Relaxed structures from a DFT study of Ge on W's site in free-standing monolayer 2H-WSe2

They can include metastable forms and reference structures, such as a clean host or a free molecule. Learned potentials proposed many of the starting structures, and made any amorphous part.

A slab (GeSe72W35, charge +2), relaxed in r2SCAN+rVV10:
108
Lattice="19.7951 0 0 -9.8975 17.143 0 0 0 19" pbc="T T F"
Se 6.606 1.909 7.834
Se 9.898 1.912 7.825
Se 13.19 1.909 7.835
Se -1.66 4.847 7.794
Se 1.66 4.847 7.793
Se 4.954 4.77 7.834
Se 8.25 4.766 7.834
Se 11.546 4.765 7.835
Se 14.842 4.77 7.835
Se -3.306 7.638 7.832
Se 0 7.647 7.839
Se 3.306 7.638 7.832
Se 6.602 7.619 7.825
Se 9.898 7.62 7.834
Se 13.193 7.619 7.825
Se -4.938 10.465 7.831
Se -1.643 10.482 7.823
Se 1.644 10.482 7.823
Se 4.938 10.465 7.831
Se 8.246 10.472 7.834
Se 11.55 10.472 7.834
Se -6.532 13.286 7.792
Se -3.277 13.323 7.839
Se 0 13.329 7.823
Se 3.277 13.324 7.84
Se 6.532 13.286 7.794
Se -4.872 16.161 7.792
Se -1.632 16.192 7.831
Se 1.633 16.192 7.832
Se 4.872 16.161 7.793
Se 3.286 1.9 7.861
Se 16.51 1.899 7.862
Se 0 2.019 7.891
Se 9.897 13.351 7.861
Se -8.152 16.138 7.89
Se 8.152 16.138 7.89
Ge 0.001 0.002 9.499
W 9.898 0.014 9.5
W 4.955 2.864 9.5
W 8.256 2.857 9.5
W 11.54 2.857 9.5
W 14.84 2.864 9.501
W -1.683 3.023 9.501
W 1.684 3.023 9.5
W -3.297 5.736 9.501
W 0 5.732 9.5
W 3.298 5.736 9.5
W 6.6 5.724 9.5
W 9.898 5.717 9.5
W 13.196 5.725 9.5
W -1.657 8.594 9.5
W 1.658 8.594 9.5
W 4.959 8.569 9.5
W 8.242 8.569 9.5
W 11.554 8.569 9.5
W 14.836 8.569 9.5
W -6.581 11.423 9.499
W -3.285 11.414 9.499
W 0 11.432 9.5
W 3.286 11.414 9.5
W 6.581 11.423 9.5
W 9.898 11.424 9.5
W -8.124 14.178 9.5
W 8.124 14.178 9.5
W -4.936 14.282 9.499
W -1.628 14.285 9.499
W 1.628 14.285 9.5
W 4.936 14.281 9.5
W -6.44 17.094 9.5
W -3.284 17.135 9.499
W 3.284 17.135 9.501
W 6.44 17.093 9.501
Se 3.287 1.9 11.139
Se 16.509 1.899 11.14
Se 0.001 2.019 11.11
Se 9.898 13.351 11.139
Se -8.151 16.138 11.11
Se 8.152 16.137 11.11
Se 6.606 1.909 11.165
Se 9.898 1.912 11.175
Se 13.189 1.909 11.166
Se -1.659 4.848 11.208
Se 1.66 4.847 11.207
Se 4.954 4.77 11.165
Se 8.25 4.766 11.166
Se 11.546 4.766 11.166
Se 14.842 4.77 11.166
Se -3.306 7.638 11.168
Se 0 7.647 11.16
Se 3.307 7.638 11.168
Se 6.602 7.619 11.174
Se 9.898 7.62 11.166
Se 13.193 7.62 11.175
Se -4.938 10.465 11.168
Se -1.643 10.483 11.176
Se 1.644 10.483 11.176
Se 4.938 10.464 11.168
Se 8.246 10.472 11.165
Se 11.55 10.472 11.165
Se -6.532 13.286 11.206
Se -3.277 13.324 11.159
Se 0 13.329 11.176
Se 3.277 13.323 11.16
Se 6.532 13.285 11.207
Se -4.872 16.161 11.206
Se -1.632 16.191 11.168
Se 1.632 16.191 11.168
Se 4.872 16.16 11.208

A slab (GeSe72W35, charge +2, net moment 2 μB), relaxed in r2SCAN+rVV10:
108
Lattice="19.7951 0 0 -9.8975 17.143 0 0 0 19" pbc="T T F"
Se 6.601 1.909 7.834
Se 9.898 1.91 7.826
Se 13.186 1.908 7.835
Se 16.489 1.91 7.846
Se -1.662 4.823 7.807
Se 1.657 4.835 7.794
Se 4.952 4.767 7.832
Se 8.248 4.763 7.834
Se 11.543 4.765 7.833
Se 14.838 4.77 7.834
Se -3.307 7.631 7.832
Se -0.002 7.641 7.838
Se 3.304 7.632 7.833
Se 6.599 7.62 7.824
Se 9.897 7.619 7.834
Se 13.192 7.617 7.826
Se -4.943 10.463 7.834
Se -1.646 10.478 7.826
Se 1.644 10.481 7.825
Se 4.941 10.468 7.834
Se 8.245 10.471 7.833
Se 11.546 10.471 7.835
Se -6.537 13.288 7.792
Se -3.28 13.323 7.841
Se 0.002 13.331 7.826
Se 3.28 13.326 7.839
Se 6.541 13.293 7.798
Se -4.878 16.16 7.79
Se -1.635 16.193 7.834
Se 1.637 16.192 7.833
Se 4.891 16.171 7.808
Se 3.283 1.891 7.855
Se 0.003 2.002 7.887
Se 9.902 13.35 7.855
Se -8.147 16.132 7.885
Se 8.17 16.142 7.889
Ge 0.003 0.001 9.504
W 9.899 0.013 9.501
W 4.951 2.863 9.499
W 8.253 2.853 9.499
W 11.539 2.858 9.501
W 14.83 2.867 9.503
W -1.707 2.978 9.503
W 1.685 3.008 9.501
W -3.301 5.731 9.502
W 0.002 5.729 9.501
W 3.295 5.724 9.499
W 6.597 5.723 9.499
W 9.896 5.716 9.5
W 13.192 5.722 9.501
W -1.657 8.585 9.5
W 1.653 8.589 9.5
W 4.956 8.568 9.499
W 8.24 8.568 9.499
W 11.553 8.569 9.5
W 14.836 8.565 9.501
W -6.588 11.427 9.5
W -3.289 11.415 9.5
W -0.001 11.431 9.5
W 3.287 11.419 9.501
W 6.588 11.427 9.501
W 9.894 11.422 9.501
W -8.135 14.166 9.501
W 8.142 14.182 9.502
W -4.942 14.282 9.5
W -1.632 14.284 9.5
W 1.635 14.287 9.501
W 4.938 14.278 9.503
W -6.436 17.101 9.5
W -3.294 17.135 9.499
W 3.285 17.137 9.503
W 6.468 17.134 9.503
Se 3.284 1.892 11.145
Se 0.005 2.004 11.118
Se 9.903 13.349 11.148
Se -8.145 16.132 11.119
Se 8.17 16.141 11.118
Se 6.601 1.909 11.165
Se 9.897 1.911 11.175
Se 13.185 1.909 11.17
Se 16.489 1.911 11.161
Se -1.661 4.825 11.197
Se 1.658 4.836 11.206
Se 4.952 4.768 11.166
Se 8.247 4.764 11.164
Se 11.542 4.765 11.168
Se 14.838 4.772 11.17
Se -3.307 7.632 11.17
Se -0.001 7.642 11.162
Se 3.304 7.632 11.165
Se 6.599 7.619 11.174
Se 9.896 7.619 11.165
Se 13.192 7.617 11.175
Se -4.942 10.463 11.167
Se -1.646 10.478 11.174
Se 1.644 10.481 11.175
Se 4.941 10.466 11.167
Se 8.245 10.47 11.168
Se 11.546 10.471 11.166
Se -6.536 13.287 11.209
Se -3.28 13.323 11.16
Se 0.001 13.33 11.175
Se 3.28 13.324 11.164
Se 6.541 13.291 11.206
Se -4.877 16.16 11.21
Se -1.636 16.193 11.166
Se 1.635 16.192 11.171
Se 4.891 16.171 11.198

A slab (GeSe72W35, charge +2), relaxed in r2SCAN+rVV10:
108
Lattice="19.7951 0 0 -9.8975 17.143 0 0 0 19" pbc="T T F"
Se -0.055 2.157 7.627
Se -8.057 16.016 7.627
Se 3.373 1.947 7.71
Se 6.649 1.914 7.818
Se 1.68 4.839 7.776
Se 4.983 4.8 7.818
Se -1.68 4.855 7.795
Se 0.005 7.655 7.847
Se 3.317 7.652 7.843
Se -6.532 13.259 7.796
Se -3.265 13.319 7.847
Se -4.866 16.178 7.777
Se -1.612 16.189 7.843
Se 9.922 1.909 7.867
Se 13.204 1.892 7.908
Se 14.835 4.741 7.891
Se 8.272 4.775 7.852
Se 11.556 4.761 7.89
Se -3.313 7.629 7.873
Se 6.614 7.638 7.868
Se 9.901 7.627 7.89
Se 13.192 7.616 7.874
Se -4.946 10.459 7.873
Se -1.642 10.48 7.856
Se 1.658 10.492 7.872
Se 4.955 10.489 7.903
Se 8.241 10.488 7.908
Se 11.524 10.477 7.892
Se 0.018 13.332 7.872
Se 3.308 13.338 7.924
Se 6.575 13.348 7.944
Se 1.665 16.189 7.903
Se 4.95 16.162 7.943
Se 16.491 1.833 7.955
Se 9.834 13.364 7.956
Se 8.305 16.224 8.205
Ge 0.572 0.329 9.084
W 3.376 0.041 9.378
W 1.724 2.902 9.378
W 6.62 0.002 9.486
W 9.892 0.008 9.54
W 4.971 2.869 9.453
W 8.262 2.868 9.516
W -1.686 2.998 9.475
W -3.295 5.714 9.534
W 0.003 5.721 9.481
W 3.311 5.732 9.486
W 6.615 5.72 9.516
W 9.898 5.714 9.545
W -1.647 8.584 9.526
W 1.662 8.576 9.522
W 4.953 8.562 9.54
W 14.835 8.564 9.543
W -6.595 11.432 9.535
W -3.287 11.424 9.527
W -0.004 11.426 9.539
W -8.143 14.182 9.475
W -4.94 14.284 9.482
W -1.639 14.293 9.522
W 13.19 0 9.595
W 11.55 2.852 9.558
W 14.839 2.85 9.582
W 13.203 5.725 9.554
W 8.246 8.576 9.559
W 11.56 8.571 9.555
W 3.289 11.417 9.567
W 6.594 11.422 9.595
W 9.888 11.425 9.583
W 1.635 14.282 9.567
W 4.933 14.276 9.631
W 8.124 14.211 9.72
W 6.472 17.073 9.717
Se -0.043 1.88 10.979
Se -8.292 16.165 10.978
Se 3.3 1.904 11.083
Se 1.663 4.729 11.121
Se -4.97 16.218 11.121
Se 6.588 1.911 11.151
Se 9.88 1.912 11.209
Se 13.181 1.917 11.25
Se 16.541 1.939 11.236
Se 4.949 4.749 11.15
Se -1.623 4.813 11.198
Se 8.243 4.758 11.199
Se 11.545 4.768 11.216
Se 14.854 4.775 11.223
Se -3.293 7.625 11.199
Se 0.011 7.611 11.172
Se 3.297 7.598 11.189
Se 6.595 7.6 11.209
Se 9.902 7.613 11.217
Se 13.202 7.621 11.229
Se 4.928 10.438 11.232
Se -4.94 10.477 11.199
Se -1.652 10.475 11.206
Se 1.632 10.457 11.213
Se 11.563 10.475 11.223
Se -6.54 13.33 11.199
Se -3.3 13.347 11.173
Se -0.025 13.327 11.214
Se 9.95 13.354 11.237
Se -1.668 16.199 11.189
Se 1.607 16.192 11.232
Se 8.25 10.455 11.251
Se 6.503 13.24 11.346
Se 3.248 13.304 11.254
Se 4.822 16.155 11.346
Se 8.076 16.09 11.373

A slab (GeSe72W35, charge +2, net moment 4 μB), relaxed in r2SCAN+rVV10:
108
Lattice="19.7951 0 0 -9.8975 17.143 0 0 0 19" pbc="T T F"
Se 3.299 1.905 7.848
Se 6.607 1.91 7.83
Se 9.901 1.91 7.83
Se 13.193 1.907 7.835
Se -1.655 4.826 7.796
Se 1.661 4.828 7.806
Se 4.958 4.768 7.833
Se 8.25 4.763 7.83
Se 11.548 4.769 7.833
Se 14.85 4.77 7.829
Se -3.3 7.634 7.833
Se 0.008 7.641 7.834
Se 3.307 7.632 7.827
Se 6.603 7.622 7.83
Se 9.904 7.62 7.832
Se 13.196 7.62 7.831
Se -4.936 10.471 7.833
Se -1.644 10.479 7.828
Se 1.65 10.482 7.829
Se 4.949 10.467 7.829
Se 8.249 10.472 7.836
Se 11.554 10.477 7.827
Se -6.545 13.297 7.799
Se -3.278 13.329 7.832
Se 0.005 13.333 7.829
Se 3.287 13.326 7.84
Se 6.552 13.301 7.799
Se 9.903 13.34 7.85
Se -4.885 16.17 7.806
Se -1.635 16.19 7.828
Se 1.641 16.196 7.83
Se 4.897 16.169 7.796
Se 16.502 1.907 7.851
Se 0.004 2.002 7.879
Se -8.163 16.147 7.878
Se 8.17 16.146 7.881
Ge 0.003 0.003 9.5
W 9.896 0.005 9.5
W 4.961 2.863 9.5
W 8.254 2.858 9.5
W 11.545 2.864 9.5
W 14.838 2.872 9.5
W -1.689 2.994 9.5
W 1.697 2.985 9.5
W -3.292 5.729 9.5
W -0.005 5.735 9.5
W 3.306 5.738 9.5
W 6.605 5.722 9.5
W 9.895 5.715 9.5
W 13.205 5.716 9.5
W -4.951 8.573 9.5
W -1.643 8.583 9.5
W 1.661 8.584 9.5
W 4.951 8.571 9.5
W 8.252 8.566 9.5
W 11.553 8.581 9.5
W -6.583 11.423 9.5
W -3.285 11.431 9.5
W 0 11.431 9.5
W 3.302 11.416 9.5
W 6.584 11.431 9.5
W 9.907 11.417 9.5
W -8.151 14.187 9.5
W 8.164 14.183 9.5
W -4.93 14.273 9.5
W -1.636 14.287 9.5
W 1.641 14.293 9.5
W 4.942 14.285 9.5
W -6.465 17.12 9.5
W -3.274 17.141 9.5
W 3.297 17.13 9.5
W 6.464 17.121 9.5
Se 16.502 1.907 11.149
Se 0.004 2.001 11.12
Se 9.903 13.34 11.15
Se -8.163 16.147 11.121
Se 8.17 16.146 11.118
Se 3.299 1.905 11.152
Se 6.607 1.91 11.17
Se 9.902 1.91 11.169
Se 13.193 1.907 11.164
Se -1.655 4.827 11.204
Se 1.661 4.829 11.194
Se 4.958 4.769 11.167
Se 8.25 4.763 11.169
Se 11.548 4.769 11.166
Se 14.849 4.77 11.171
Se -3.3 7.634 11.166
Se 0.008 7.641 11.166
Se 3.307 7.633 11.173
Se 6.603 7.622 11.17
Se 9.904 7.62 11.167
Se 13.196 7.62 11.168
Se -4.936 10.471 11.167
Se -1.644 10.48 11.172
Se 1.65 10.482 11.17
Se 4.949 10.467 11.171
Se 8.249 10.472 11.163
Se 11.554 10.476 11.173
Se -6.545 13.297 11.201
Se -3.277 13.329 11.168
Se 0.005 13.333 11.17
Se 3.287 13.326 11.16
Se 6.552 13.3 11.201
Se -4.885 16.17 11.194
Se -1.635 16.19 11.172
Se 1.641 16.196 11.169
Se 4.897 16.169 11.204

A slab (GeSe72W35, net moment 2 μB), relaxed in r2SCAN+rVV10:
108
Lattice="19.7951 0 0 -9.8975 17.143 0 0 0 19" pbc="T T F"
Se 6.605 1.901 7.838
Se 9.898 1.905 7.832
Se 13.19 1.901 7.837
Se -1.66 4.835 7.805
Se 1.66 4.835 7.805
Se 4.951 4.766 7.837
Se 8.249 4.76 7.836
Se 11.546 4.76 7.836
Se 14.844 4.766 7.837
Se -3.304 7.634 7.831
Se 0 7.642 7.838
Se 3.304 7.634 7.831
Se 6.6 7.615 7.833
Se 9.898 7.615 7.836
Se 13.195 7.615 7.833
Se -4.935 10.461 7.831
Se -1.644 10.477 7.828
Se 1.644 10.477 7.828
Se 4.936 10.461 7.83
Se 8.243 10.468 7.837
Se 11.552 10.468 7.838
Se -6.538 13.284 7.805
Se -3.277 13.318 7.838
Se 0 13.325 7.828
Se 3.278 13.318 7.838
Se 6.539 13.285 7.805
Se -4.879 16.159 7.804
Se -1.632 16.184 7.831
Se 1.633 16.184 7.831
Se 4.88 16.159 7.804
Se 3.295 1.9 7.858
Se 16.501 1.9 7.858
Se 0 2.007 7.89
Se 9.898 13.335 7.857
Se -8.159 16.136 7.891
Se 8.159 16.137 7.891
W 9.898 0 9.5
W 4.956 2.859 9.5
W 8.253 2.854 9.5
W 11.542 2.854 9.5
W 14.84 2.859 9.5
W -1.686 2.993 9.5
W 1.687 2.993 9.5
W -3.299 5.741 9.5
W 0 5.738 9.501
W 3.299 5.741 9.501
W 6.6 5.716 9.5
W 9.898 5.712 9.5
W 13.195 5.716 9.5
W -1.655 8.585 9.5
W 1.655 8.585 9.5
W 4.951 8.568 9.5
W 8.246 8.565 9.5
W 11.55 8.565 9.5
W 14.845 8.568 9.5
W -6.572 11.412 9.5
W -3.288 11.413 9.5
W 0 11.427 9.5
W 3.288 11.413 9.5
W 6.572 11.412 9.5
W 9.898 11.418 9.5
W -8.147 14.182 9.5
W 8.148 14.182 9.5
W -4.926 14.271 9.5
W -1.632 14.28 9.5
W 1.633 14.28 9.5
W 4.927 14.271 9.5
Ge -9.897 17.141 9.499
W -6.46 17.103 9.5
W -3.275 17.125 9.5
W 3.275 17.125 9.5
W 6.46 17.104 9.5
Se 3.295 1.899 11.143
Se 16.501 1.9 11.143
Se 0 2.006 11.109
Se 9.898 13.335 11.143
Se -8.159 16.136 11.109
Se 8.159 16.137 11.109
Se 6.605 1.901 11.163
Se 9.898 1.904 11.168
Se 13.19 1.901 11.163
Se -1.66 4.835 11.196
Se 1.66 4.834 11.196
Se 4.951 4.766 11.164
Se 8.249 4.76 11.165
Se 11.546 4.76 11.165
Se 14.844 4.766 11.164
Se -3.304 7.635 11.17
Se 0 7.642 11.163
Se 3.304 7.635 11.17
Se 6.6 7.615 11.168
Se 9.898 7.615 11.165
Se 13.195 7.615 11.168
Se -4.935 10.461 11.17
Se -1.644 10.477 11.172
Se 1.644 10.477 11.172
Se 4.936 10.461 11.17
Se 8.243 10.468 11.163
Se 11.552 10.468 11.163
Se -6.539 13.285 11.195
Se -3.277 13.318 11.162
Se 0 13.325 11.172
Se 3.278 13.318 11.162
Se 6.539 13.285 11.195
Se -4.879 16.159 11.196
Se -1.632 16.184 11.169
Se 1.633 16.184 11.169
Se 4.88 16.159 11.196

A slab (GeSe72W35, net moment 2 μB), relaxed in r2SCAN+rVV10:
108
Lattice="19.7951 0 0 -9.8975 17.143 0 0 0 19" pbc="T T F"
Se 0.002 2.088 7.651
Se -1.674 4.861 7.715
Se 1.676 4.861 7.716
Se 3.32 1.864 7.806
Se 6.61 1.893 7.811
Se 9.897 1.902 7.808
Se 13.186 1.893 7.809
Se 16.477 1.863 7.804
Se 4.961 4.769 7.794
Se 8.252 4.762 7.813
Se 11.543 4.762 7.812
Se 14.835 4.769 7.792
Se -3.314 7.649 7.799
Se 3.315 7.649 7.8
Se 6.608 7.628 7.821
Se 9.898 7.626 7.829
Se 13.187 7.628 7.82
Se 0 7.666 7.782
Se -4.959 10.486 7.834
Se -1.654 10.492 7.813
Se 1.654 10.492 7.813
Se 4.959 10.485 7.834
Se -3.305 13.327 7.845
Se 0 13.332 7.82
Se 3.305 13.326 7.845
Se -4.91 16.152 7.825
Se -1.641 16.181 7.82
Se 1.641 16.18 7.819
Se 4.91 16.151 7.823
Se 8.256 10.485 7.864
Se 11.539 10.485 7.864
Se -6.615 13.338 7.881
Se 6.616 13.337 7.88
Se 9.898 13.34 7.92
Se -8.23 16.24 8.015
Se 8.229 16.237 8.013
W -1.657 2.965 9.342
W 1.658 2.965 9.344
W -3.3 5.733 9.446
W 0 5.738 9.412
W 3.3 5.733 9.448
W 9.898 0.002 9.48
W 4.956 2.865 9.459
W 8.253 2.853 9.476
W 11.543 2.853 9.474
W 14.84 2.865 9.456
W 6.598 5.715 9.474
W 9.898 5.713 9.482
W 13.198 5.715 9.472
W -1.653 8.583 9.465
W 1.653 8.583 9.465
W 4.952 8.572 9.487
W 8.248 8.561 9.504
W 11.548 8.561 9.503
W 14.844 8.572 9.485
W -6.586 11.417 9.526
W -3.295 11.418 9.497
W 0 11.429 9.484
W 3.296 11.417 9.498
W 6.586 11.416 9.527
W -4.935 14.278 9.531
W -1.639 14.28 9.493
W 1.64 14.28 9.493
W 4.935 14.278 9.53
W -6.458 17.112 9.544
W -3.281 17.131 9.49
W 3.281 17.13 9.489
W 6.459 17.111 9.542
W 9.898 11.412 9.554
W 8.226 14.203 9.612
W 11.57 14.204 9.613
Ge 9.897 16.523 9.842
Se 0 1.788 10.815
Se 3.259 1.948 11.088
Se 6.596 1.915 11.139
Se 9.898 1.908 11.145
Se 13.201 1.915 11.137
Se 16.537 1.947 11.085
Se -1.628 4.771 11.092
Se 1.627 4.771 11.093
Se 4.939 4.766 11.125
Se 8.245 4.757 11.141
Se 11.551 4.757 11.139
Se 14.857 4.765 11.123
Se -3.291 7.613 11.133
Se 0 7.612 11.112
Se 3.291 7.614 11.134
Se 6.591 7.603 11.154
Se 9.898 7.601 11.163
Se 13.205 7.602 11.153
Se 8.234 10.443 11.192
Se 11.561 10.443 11.192
Se -4.93 10.452 11.172
Se -1.64 10.464 11.151
Se 1.64 10.464 11.151
Se 4.93 10.452 11.173
Se -6.544 13.279 11.23
Se -3.27 13.313 11.17
Se 0 13.324 11.16
Se 3.271 13.313 11.169
Se 6.545 13.279 11.23
Se -4.85 16.171 11.218
Se -1.628 16.19 11.154
Se 1.629 16.19 11.153
Se 4.851 16.171 11.216
Se 9.897 13.274 11.274
Se -8.022 16.12 11.349
Se 8.021 16.118 11.348

A slab (GeSe72W35), relaxed in r2SCAN+rVV10:
108
Lattice="19.7951 0 0 -9.8975 17.143 0 0 0 19" pbc="T T F"
Se -8.096 16.019 7.645
Se 3.345 1.935 7.726
Se -0.061 2.184 7.658
Se 6.628 1.907 7.82
Se 4.966 4.791 7.819
Se 8.261 4.765 7.847
Se -1.682 4.89 7.783
Se 1.67 4.855 7.781
Se 0.007 7.671 7.838
Se 3.312 7.654 7.839
Se -4.931 10.457 7.844
Se -1.637 10.489 7.847
Se -6.534 13.251 7.781
Se -3.269 13.321 7.834
Se -4.892 16.172 7.777
Se -1.628 16.188 7.838
Se 9.915 1.904 7.856
Se 13.214 1.894 7.89
Se 14.847 4.744 7.875
Se 11.556 4.753 7.871
Se -3.308 7.645 7.856
Se 6.605 7.627 7.856
Se 9.898 7.614 7.864
Se 13.198 7.608 7.86
Se 1.657 10.497 7.86
Se 4.947 10.482 7.876
Se 8.234 10.47 7.88
Se 11.546 10.456 7.855
Se 0.015 13.336 7.858
Se 3.304 13.335 7.902
Se 6.558 13.323 7.902
Se 9.84 13.317 7.882
Se 1.656 16.188 7.882
Se 4.95 16.161 7.907
Se 16.523 1.825 7.966
Se 8.324 16.201 8.16
Ge 0.472 0.302 9.114
W 3.346 0.023 9.382
W 1.712 2.927 9.388
W -8.166 14.179 9.447
W 9.888 0.003 9.524
W 11.55 2.849 9.538
W 4.952 2.862 9.455
W 8.254 2.858 9.507
W -1.657 3.055 9.48
W -3.297 5.744 9.521
W 3.305 5.741 9.486
W 6.604 5.714 9.507
W 9.899 5.709 9.526
W 13.204 5.713 9.534
W -0.007 5.753 9.48
W -4.951 8.575 9.523
W -1.648 8.594 9.516
W 1.66 8.589 9.515
W 4.951 8.569 9.527
W 8.247 8.561 9.533
W 11.552 8.56 9.526
W -6.573 11.408 9.505
W -3.29 11.424 9.511
W 0 11.436 9.527
W 3.293 11.418 9.548
W 9.904 11.409 9.528
W -4.943 14.271 9.469
W -1.643 14.289 9.511
W 1.636 14.283 9.547
W -3.296 17.135 9.483
W 14.851 2.856 9.56
W 6.579 11.416 9.559
W 8.178 14.182 9.611
W 4.932 14.28 9.596
W 3.291 17.133 9.563
W 6.491 17.036 9.687
Se -8.363 16.137 10.949
Se -0.055 1.938 10.977
Se 3.278 1.893 11.084
Se 6.578 1.903 11.143
Se 4.94 4.748 11.146
Se 1.652 4.757 11.124
Se -4.992 16.199 11.115
Se 9.883 1.906 11.191
Se 13.194 1.91 11.217
Se 16.555 1.923 11.198
Se 8.241 4.754 11.18
Se 11.547 4.761 11.195
Se 14.857 4.775 11.203
Se -1.637 4.858 11.202
Se -3.298 7.644 11.187
Se 0.01 7.635 11.169
Se 3.298 7.612 11.181
Se 6.597 7.602 11.19
Se 9.901 7.61 11.193
Se 13.2 7.618 11.196
Se 4.936 10.45 11.214
Se -4.937 10.477 11.184
Se -1.65 10.486 11.19
Se 1.638 10.471 11.2
Se 8.258 10.459 11.204
Se 11.566 10.466 11.185
Se -6.557 13.312 11.164
Se -3.305 13.343 11.16
Se -0.02 13.334 11.199
Se 3.263 13.31 11.226
Se 9.936 13.32 11.178
Se -1.674 16.195 11.175
Se 1.613 16.192 11.208
Se 6.551 13.277 11.282
Se 4.834 16.15 11.311
Se 8.083 16.094 11.355

A slab (GeSe72W35, charge +1, net moment 1 μB), relaxed in r2SCAN+rVV10:
108
Lattice="19.7951 0 0 -9.8975 17.143 0 0 0 19" pbc="T T F"
Se 6.605 1.905 7.836
Se 9.898 1.907 7.828
Se 13.19 1.905 7.836
Se -1.66 4.83 7.804
Se 1.66 4.83 7.804
Se 4.953 4.769 7.833
Se 8.25 4.762 7.834
Se 11.546 4.762 7.834
Se 14.842 4.769 7.833
Se -3.304 7.633 7.831
Se 0 7.641 7.836
Se 3.304 7.633 7.831
Se 6.601 7.616 7.83
Se 9.898 7.616 7.834
Se 13.195 7.616 7.829
Se -4.938 10.462 7.831
Se -1.644 10.479 7.827
Se 1.644 10.479 7.827
Se 4.938 10.462 7.831
Se 8.245 10.468 7.835
Se 11.551 10.468 7.835
Se -6.537 13.284 7.797
Se -3.28 13.322 7.839
Se 0 13.329 7.826
Se 3.28 13.322 7.839
Se 6.538 13.284 7.797
Se -4.886 16.163 7.801
Se -1.635 16.189 7.831
Se 1.635 16.189 7.832
Se 4.886 16.163 7.801
Se 3.299 1.9 7.852
Se 16.496 1.9 7.852
Se 0 2 7.888
Se 9.898 13.342 7.86
Se -8.164 16.134 7.888
Se 8.164 16.134 7.888
Ge 0 -0.001 9.5
W 9.898 0.007 9.5
W 4.957 2.866 9.5
W 8.255 2.855 9.5
W 11.541 2.855 9.5
W 14.839 2.866 9.5
W -1.689 2.987 9.5
W 1.689 2.987 9.5
W -3.3 5.735 9.5
W 0 5.735 9.5
W 3.301 5.735 9.5
W 6.6 5.718 9.5
W 9.898 5.714 9.5
W 13.195 5.718 9.5
W -1.654 8.586 9.499
W 1.654 8.586 9.499
W 4.953 8.567 9.5
W 8.244 8.565 9.5
W 11.551 8.565 9.5
W 14.842 8.567 9.5
W -6.579 11.418 9.5
W -3.288 11.415 9.499
W 0 11.43 9.499
W 3.289 11.415 9.499
W 6.579 11.417 9.5
W 9.898 11.417 9.5
W -8.133 14.177 9.501
W 8.134 14.177 9.5
W -4.938 14.275 9.5
W -1.633 14.284 9.499
W 1.633 14.284 9.499
W 4.938 14.275 9.5
W -6.456 17.115 9.5
W -3.284 17.13 9.5
W 3.284 17.13 9.5
W 6.457 17.115 9.5
Se 3.299 1.901 11.148
Se 16.496 1.9 11.148
Se 0 2 11.113
Se 9.898 13.341 11.14
Se -8.163 16.134 11.113
Se 8.164 16.133 11.112
Se 6.605 1.905 11.163
Se 9.898 1.907 11.171
Se 13.19 1.906 11.164
Se -1.66 4.831 11.195
Se 1.66 4.831 11.195
Se 4.953 4.77 11.167
Se 8.25 4.762 11.165
Se 11.546 4.762 11.165
Se 14.842 4.77 11.167
Se -3.304 7.633 11.168
Se 0 7.642 11.163
Se 3.304 7.633 11.168
Se 6.601 7.616 11.17
Se 9.898 7.616 11.165
Se 13.195 7.616 11.17
Se -4.937 10.462 11.168
Se -1.644 10.479 11.172
Se 1.644 10.479 11.172
Se 4.938 10.462 11.168
Se 8.245 10.468 11.164
Se 11.551 10.468 11.164
Se -6.537 13.284 11.203
Se -3.28 13.322 11.16
Se 0 13.329 11.172
Se 3.28 13.322 11.16
Se 6.537 13.284 11.203
Se -4.886 16.162 11.199
Se -1.635 16.189 11.168
Se 1.635 16.189 11.168
Se 4.886 16.162 11.199
